Relaxed structures from a DFT study of interstitial H near the interface of amorphous Al2O3 on amorphous InGa3Zn2O8

They can include metastable forms and reference structures, such as a clean host or a free molecule. Learned potentials proposed many of the starting structures, and made any amorphous part.

A periodic cell (Al52Ga30HIn10O158Zn20, net moment 1 μB), relaxed in HSE06:
271
Lattice="11 0 0 0 11 0 0 0 25.3497" pbc="T T T"
Ga 8.37 3.949 0.223
O 7.866 9.367 0.22
O 0.274 9.907 0.277
In 2.529 3.904 0.402
Zn 7.533 0.309 0.699
Zn 3.584 0.688 0.67
O 5.612 7.197 0.705
Ga 5.539 5.244 0.946
Ga 9.581 9.089 0.925
Ga 3.439 7.342 0.979
O 3.683 5.473 1.114
O 8.945 5.504 1.143
O 5.785 3.188 1.198
In 10.976 6.199 1.229
O 1.512 7.724 1.171
O 8.979 2.87 1.598
O 0.334 1.001 1.736
O 2.966 2.312 1.669
Zn 10.928 2.889 1.658
O 3.276 10.133 1.746
Zn 1.434 9.7 1.889
O 8.976 10.546 2.142
O 6.277 0.357 2.19
O 0.739 4.495 2.336
O 9.875 7.805 2.326
Ga 6.041 2.101 2.616
O 3.929 7.827 2.747
O 5.983 5.52 2.781
Zn 8.303 6.419 2.772
Ga 10.282 0.394 3.135
O 7.245 8.008 3.099
Zn 8.677 3.67 3.284
Ga 5.61 7.297 3.313
Ga 2.821 2.03 3.454
Ga 3.846 9.893 3.457
In 7.283 10.015 3.471
O 0.371 9.852 3.595
O 7.277 2.442 3.94
O 4.649 2.545 3.859
Zn 4.777 4.581 3.911
O 0.953 6.75 3.886
Ga 10.71 8.094 3.961
O 2.86 0.37 4.138
Ga 1.26 4.84 4.069
O 9.995 1.842 4.287
O 8.678 5.24 4.308
Zn 2.808 7.152 4.294
O 5.416 9.768 4.386
O 1.755 2.975 4.565
O 3.102 5.223 4.662
O 2.96 8.931 5.016
O 8.617 10.676 4.953
O 5.132 7.226 5.139
Zn 1.599 10.345 5.124
Ga 8.294 1.518 5.223
Ga 5.462 2.449 5.572
O 5.89 4.255 5.625
O 10.028 8.03 5.635
O 0.515 4.718 5.806
Zn 10.686 2.933 5.857
Ga 4.62 8.861 5.963
O 6.632 1.159 6.126
In 7.792 4.979 6.211
Zn 4.791 5.875 6.411
O 8.745 2.859 6.506
In 2.432 3.877 6.507
Zn 10.738 6.344 6.592
O 4.024 2.439 6.74
In 9.095 9.565 6.702
O 0.592 10.303 6.715
O 4.543 10.446 6.994
O 7.077 9.161 7.218
O 0.951 2.51 7.437
Ga 6.316 10.818 7.405
O 9.173 5.731 7.467
O 1.304 7.075 7.5
O 6.296 6.008 7.647
O 3.611 5.1 7.73
Zn 1.468 0.636 7.776
O 4.22 8.045 7.768
Ga 0.851 8.77 7.806
O 8.798 0.251 8.081
Ga 4.414 1.909 8.45
In 8.029 2.23 8.498
O 10.102 8.886 8.496
O 6.105 1.179 8.708
Zn 2.863 6.709 8.707
Ga 3.863 9.777 8.659
In 6.17 7.816 8.772
O 3.122 0.718 8.893
Ga 5.429 4.83 8.939
O 2.053 9.479 8.953
O 7.107 4 9.067
Ga 0.356 2.773 9.204
Zn 8.759 5.154 9.243
O 9.64 3.244 9.539
O 0.239 0.889 9.617
O 4.463 3.299 9.641
O 5.496 9.707 9.609
Ga 9.582 10.943 9.772
O 1.595 3.963 9.861
Ga 9.483 7.915 9.928
O 4.853 6.298 9.961
O 7.776 7.276 9.956
Zn 1.905 0.011 10.37
O 10.078 6.253 10.367
Zn 6.301 0.256 10.564
O 8.227 1.036 10.56
O 2.132 6.907 10.663
Ga 3.072 3.349 10.836
O 9.713 9.482 10.998
In 0.727 5.41 11.211
O 3.075 9.78 11.341
O 2.456 1.743 11.517
H 0.879 10.392 11.634
In 9.163 2.611 11.686
Zn 7.817 6.309 11.752
Ga 4.416 6.369 11.761
Ga 2.21 8.289 11.914
O 3.572 4.658 12.049
O 5.348 1.032 12.074
O 10.98 3.56 12.068
O 8.19 4.456 12.151
O 6.059 6.921 12.409
Zn 3.706 0.173 12.536
O 10.309 1.077 12.832
Ga 1.095 1.518 12.804
Ga 9.841 9.094 12.852
O 3.494 7.465 13.002
O 8.491 7.834 12.976
O 0.627 8.318 12.994
O 0.68 5.644 13.312
Ga 6.211 1.859 13.429
O 2.026 0.062 13.542
Ga 6.733 8.239 13.549
O 8.052 2.107 13.624
O 6.011 3.664 13.711
Al 0.153 4.058 13.832
Zn 4.138 4.141 13.782
Al 7.842 4.092 13.843
O 6.573 10.032 13.8
O 1.372 2.79 14.045
Al 0.731 7.063 14.288
O 9.727 10.024 14.436
Ga 9.462 0.948 14.585
O 9.549 4.03 14.602
O 7.517 5.607 14.807
Al 3.765 7.501 14.84
O 4.225 5.708 15.033
O 5.54 1.359 15.133
O 5.795 7.612 15.11
O 3.417 9.299 15.116
Al 2.063 10.475 15.178
O 2.116 6.815 15.292
O 10.356 7.288 15.33
Al 6.5 10.84 15.333
O 3.33 3.436 15.519
Al 5.899 5.793 15.64
Al 8.797 6.499 15.739
Al 1.513 2.519 15.823
O 8.094 0.38 15.916
O 10.576 1.913 15.885
O 0.859 4.296 15.894
Al 2.561 5.134 15.869
Al 9.99 9.001 15.937
O 0.717 9.662 16.043
O 2.339 0.967 16.061
O 8.312 8.223 16.104
Al 4.836 2.705 16.176
Al 9.877 3.577 16.384
O 5.867 4.132 16.499
O 5.786 9.8 16.538
Al 6.643 8.216 16.751
Al 4.122 9.351 16.76
O 9.061 5.192 16.939
O 8.176 2.882 16.963
O 4.114 7.639 17.026
O 6.758 6.378 17.184
Al 7.394 4.43 17.367
Al 8.06 1.221 17.479
O 2.66 5.304 17.614
O 2.957 10.204 17.64
O 4.404 1.952 17.671
O 1.641 2.579 17.776
Al 1.207 9.631 17.777
Al 2.777 1.037 17.918
O 10.288 9.131 18.117
O 10.425 3.488 18.2
Al 2.94 6.975 18.153
O 1.49 7.967 18.24
O 6.638 0.625 18.338
Al 1.28 4.346 18.341
O 9.467 0.834 18.479
Al 0.029 1.82 18.53
O 6.937 8.537 18.479
O 0.996 0.226 18.583
O 0.221 5.746 18.601
Al 7.347 6.837 18.941
Al 9.564 5.075 18.955
Al 10.846 7.452 18.962
O 7.608 4.792 19.089
O 9.093 6.877 19.087
Al 5.237 1.559 19.215
Al 9.563 10.27 19.342
Al 6.476 10.066 19.396
O 4.811 9.367 19.635
O 3.497 0.943 19.668
O 3.557 6.803 19.777
O 6.061 2.917 20.137
O 1.978 4.258 20.072
O 6.057 6.445 20.098
O 0.576 1.913 20.245
O 8.069 10.1 20.219
Al 1.086 0.167 20.474
Al 6.239 4.705 20.529
O 5.813 0.47 20.626
Al 5.001 7.844 20.623
O 2.196 9.754 20.591
O 9.877 4.714 20.68
O 0.28 7.511 20.681
Al 3.873 10.477 20.672
Al 3.036 5.504 20.823
O 10.54 10.342 20.772
Al 1.401 3.045 21.245
O 4.46 4.604 21.392
Al 6.669 1.823 21.484
Al 0.137 5.84 21.532
Al 1.82 8.162 21.531
O 6.346 8.618 21.576
O 1.894 6.263 21.924
O 3.687 8.214 21.874
Al 7.708 9.589 21.881
O 8.343 2.358 21.977
O 7.276 4.886 22.035
Al 8.962 4.226 22.146
O 1.101 0.417 22.269
O 2.775 2.456 22.254
O 0.506 3.993 22.394
O 4.005 10.942 22.478
Al 10.721 10.191 22.586
Al 4.224 3.389 22.658
O 9.191 9.07 22.711
O 7.2 0.113 22.841
O 5.712 2.453 22.845
O 9.875 6.046 22.767
Al 2.571 0.83 23.039
O 0.908 8.843 23.034
Al 6.655 5.78 23.441
O 5.09 6.414 23.42
Al 8.529 1.372 23.463
Al 9.332 7.488 23.541
Al 4.295 7.931 23.475
Al 5.468 10.823 23.511
O 10.032 0.488 23.868
O 9.324 3.784 23.942
O 7.661 7.125 24.024
Al 0.089 3.978 24.065
O 5.471 9.16 24.127
O 4.113 3.489 24.416
O 2.967 8.041 24.631
O 2.15 0.561 24.69
Al 5.768 2.594 24.769
O 6.697 4.6 24.83
Al 1.131 8.406 24.776
O 5.172 0.867 24.899
O 7.583 1.911 24.866
O 0.971 5.159 25.008
O 10.344 7.718 24.983
Al 6.654 8.201 25.049
O 0.562 2.604 25.068
Al 0.44 0.762 25.22

A periodic cell (Al52Ga30HIn10O158Zn20, charge -1), relaxed in HSE06:
271
Lattice="11 0 0 0 11 0 0 0 25.3497" pbc="T T T"
Ga 8.382 3.948 0.228
O 7.882 9.359 0.228
O 0.294 9.911 0.285
In 2.541 3.908 0.395
Zn 7.561 0.31 0.697
Zn 3.603 0.686 0.684
O 5.629 7.188 0.709
Ga 9.598 9.088 0.932
Ga 5.55 5.243 0.958
Ga 3.451 7.344 0.997
O 3.693 5.474 1.115
O 8.95 5.511 1.13
O 5.795 3.186 1.207
In 10.981 6.202 1.224
O 1.524 7.726 1.178
O 8.998 2.87 1.597
O 0.346 1.007 1.749
O 2.98 2.319 1.666
Zn 10.946 2.897 1.668
O 3.297 10.126 1.754
Zn 1.452 9.709 1.902
O 8.994 10.549 2.137
O 6.284 0.348 2.164
O 0.743 4.514 2.335
O 9.887 7.8 2.329
Ga 6.042 2.084 2.621
O 5.983 5.518 2.796
Zn 8.31 6.396 2.779
O 3.946 7.829 2.759
O 7.258 7.997 3.11
Ga 10.289 0.395 3.152
Zn 8.701 3.611 3.317
Ga 5.62 7.294 3.34
Ga 2.824 2.037 3.451
Ga 3.86 9.89 3.475
In 7.291 10.013 3.451
O 0.387 9.857 3.599
O 7.284 2.394 3.941
O 4.656 2.519 3.868
Zn 4.794 4.549 3.921
O 0.998 6.778 3.897
Ga 10.733 8.099 3.956
O 2.859 0.374 4.121
Ga 1.282 4.865 4.064
O 9.977 1.849 4.288
O 8.666 5.208 4.303
Zn 2.849 7.177 4.354
O 5.44 9.797 4.385
O 1.757 2.995 4.543
O 3.125 5.231 4.662
O 8.631 10.663 4.933
O 3.015 8.96 5.05
Zn 1.632 10.351 5.144
O 5.134 7.253 5.158
Ga 8.269 1.489 5.259
Ga 5.445 2.396 5.604
O 5.883 4.212 5.628
O 10.009 8.009 5.608
Zn 10.684 2.944 5.844
O 0.508 4.736 5.782
Ga 4.714 8.923 6.012
O 6.629 1.134 6.183
In 7.771 4.971 6.209
Zn 4.775 5.861 6.382
O 8.746 2.846 6.512
In 2.418 3.885 6.513
Zn 10.733 6.344 6.589
O 3.987 2.437 6.741
In 8.978 9.476 6.654
O 0.59 10.327 6.696
O 6.952 9.069 7.09
O 4.561 10.49 7.055
O 0.948 2.55 7.402
O 9.15 5.759 7.442
O 1.271 7.112 7.504
O 6.274 5.993 7.61
Ga 6.36 10.788 7.58
O 3.584 5.134 7.708
Zn 1.43 0.656 7.803
O 4.199 8.089 7.824
Ga 0.816 8.812 7.793
O 8.523 0.147 8.062
Ga 4.361 1.905 8.457
In 7.985 2.259 8.487
O 10.043 8.933 8.455
Zn 2.862 6.76 8.673
Ga 3.839 9.818 8.726
O 6.068 1.268 8.752
In 6.149 7.783 8.76
O 3.077 0.718 8.938
Ga 5.408 4.826 8.929
O 1.999 9.483 8.982
O 7.09 4.032 9.072
Ga 0.308 2.807 9.169
Zn 8.752 5.19 9.233
O 0.104 0.92 9.4
O 9.593 3.294 9.482
O 5.633 9.789 9.489
O 4.42 3.325 9.617
Ga 9.529 10.924 9.69
O 1.597 3.956 9.82
O 4.891 6.304 9.942
O 7.783 7.2 9.912
Ga 9.465 7.915 9.89
O 10.173 6.299 10.275
Zn 1.79 10.944 10.433
O 8.236 1.067 10.523
Zn 6.323 0.317 10.576
O 2.285 6.917 10.696
Ga 3.053 3.336 10.843
O 9.606 9.48 10.942
In 0.792 5.45 11.158
O 3.24 9.751 11.245
O 2.518 1.763 11.587
In 9.119 2.636 11.649
H 0.689 10.854 11.621
Zn 7.706 6.31 11.742
Ga 4.296 6.419 11.705
O 10.925 3.615 11.908
Ga 2.255 8.387 11.914
O 3.533 4.685 12.027
O 5.376 1.065 12.069
O 8.153 4.478 12.149
O 5.969 6.981 12.368
Zn 3.719 0.183 12.461
Ga 1.086 1.295 12.777
Ga 9.828 9.075 12.769
O 10.231 1.236 12.922
O 8.445 7.84 12.935
O 0.616 8.271 12.906
O 3.437 7.478 13.052
O 0.752 5.556 13.284
Ga 6.167 1.903 13.447
Ga 6.688 8.257 13.522
Al 0.103 3.962 13.643
O 2.12 10.97 13.591
O 7.992 2.161 13.651
O 5.969 3.706 13.728
Al 7.832 4.085 13.844
Zn 4.101 4.182 13.758
O 6.549 10.042 13.808
O 1.277 2.706 14.012
Al 0.766 7.007 14.205
O 9.741 10.033 14.34
Ga 9.432 0.993 14.603
O 9.585 4.035 14.573
O 7.522 5.594 14.808
Al 3.745 7.487 14.869
O 5.526 1.37 15.15
O 4.221 5.711 15.059
O 5.821 7.606 15.115
O 10.357 7.266 15.202
O 3.426 9.257 15.184
Al 2.096 10.444 15.238
O 2.089 6.785 15.306
Al 6.481 10.851 15.337
O 3.305 3.429 15.489
Al 5.903 5.79 15.644
Al 8.823 6.48 15.706
Al 1.476 2.492 15.801
Al 10.008 8.978 15.767
O 8.095 0.372 15.906
O 10.564 1.9 15.933
Al 2.552 5.114 15.892
O 2.325 0.962 16.081
O 0.876 4.252 16.058
O 8.367 8.216 16.098
O 0.685 9.649 16.064
Al 4.815 2.72 16.177
Al 9.929 3.595 16.379
O 5.866 4.136 16.514
O 5.798 9.794 16.55
Al 6.684 8.216 16.736
Al 4.14 9.323 16.816
O 8.19 2.882 16.945
O 9.087 5.194 16.923
O 4.146 7.612 17.064
O 6.791 6.38 17.18
Al 7.415 4.427 17.354
Al 8.082 1.223 17.474
O 2.7 5.288 17.634
O 2.939 10.191 17.642
O 4.398 1.956 17.674
O 1.639 2.544 17.819
Al 1.173 9.605 17.816
Al 2.765 1.03 17.931
O 10.411 3.478 18.229
Al 2.961 6.953 18.174
O 6.65 0.628 18.332
Al 1.271 4.332 18.281
O 1.516 7.942 18.253
O 10.345 9.113 18.262
O 9.467 0.822 18.5
Al 0.032 1.813 18.548
O 6.967 8.541 18.469
O 0.996 0.213 18.616
O 0.229 5.739 18.607
Al 7.366 6.835 18.933
Al 9.581 5.061 18.972
Al 10.86 7.444 18.993
O 7.621 4.777 19.082
O 9.103 6.856 19.114
Al 5.243 1.556 19.209
Al 6.494 10.07 19.384
Al 9.576 10.269 19.387
O 4.834 9.358 19.641
O 3.514 0.925 19.673
O 3.575 6.801 19.802
O 6.068 2.913 20.136
O 1.976 4.26 20.065
O 6.076 6.444 20.092
O 8.068 10.087 20.239
O 0.571 1.903 20.274
Al 1.085 0.161 20.5
Al 6.256 4.702 20.518
O 5.831 0.467 20.623
Al 5.017 7.833 20.636
O 2.198 9.746 20.607
O 9.888 4.704 20.701
O 0.298 7.489 20.712
Al 3.88 10.462 20.679
Al 3.041 5.488 20.822
O 10.53 10.366 20.828
Al 1.416 3.047 21.237
O 4.475 4.599 21.388
Al 6.676 1.821 21.479
Al 1.835 8.15 21.547
Al 0.162 5.819 21.553
O 6.353 8.595 21.61
O 1.922 6.252 21.945
O 3.701 8.225 21.886
Al 7.713 9.575 21.897
O 8.349 2.35 21.979
O 7.284 4.882 22.036
Al 8.964 4.214 22.151
O 1.121 0.406 22.298
O 2.791 2.452 22.251
O 0.536 3.992 22.403
O 4.022 10.939 22.484
Al 10.732 10.19 22.619
Al 4.239 3.387 22.654
O 9.199 9.062 22.733
O 5.726 2.452 22.846
O 9.899 6.033 22.792
O 7.211 0.103 22.855
Al 2.592 0.833 23.051
O 0.921 8.836 23.052
Al 6.663 5.775 23.444
O 5.099 6.411 23.423
Al 8.537 1.369 23.467
Al 4.312 7.931 23.484
Al 5.481 10.819 23.52
Al 9.347 7.478 23.551
O 10.039 0.488 23.889
O 9.334 3.769 23.943
O 7.674 7.114 24.032
Al 0.099 3.98 24.067
O 5.484 9.159 24.145
O 4.125 3.492 24.412
O 2.986 8.042 24.644
O 2.168 0.571 24.705
Al 5.778 2.598 24.772
O 6.705 4.59 24.832
Al 1.151 8.407 24.79
O 5.176 0.873 24.897
O 7.592 1.911 24.868
O 0.981 5.162 25.008
O 10.358 7.721 24.992
O 0.576 2.609 25.075
Al 6.67 8.194 25.058
Al 0.457 0.768 25.233
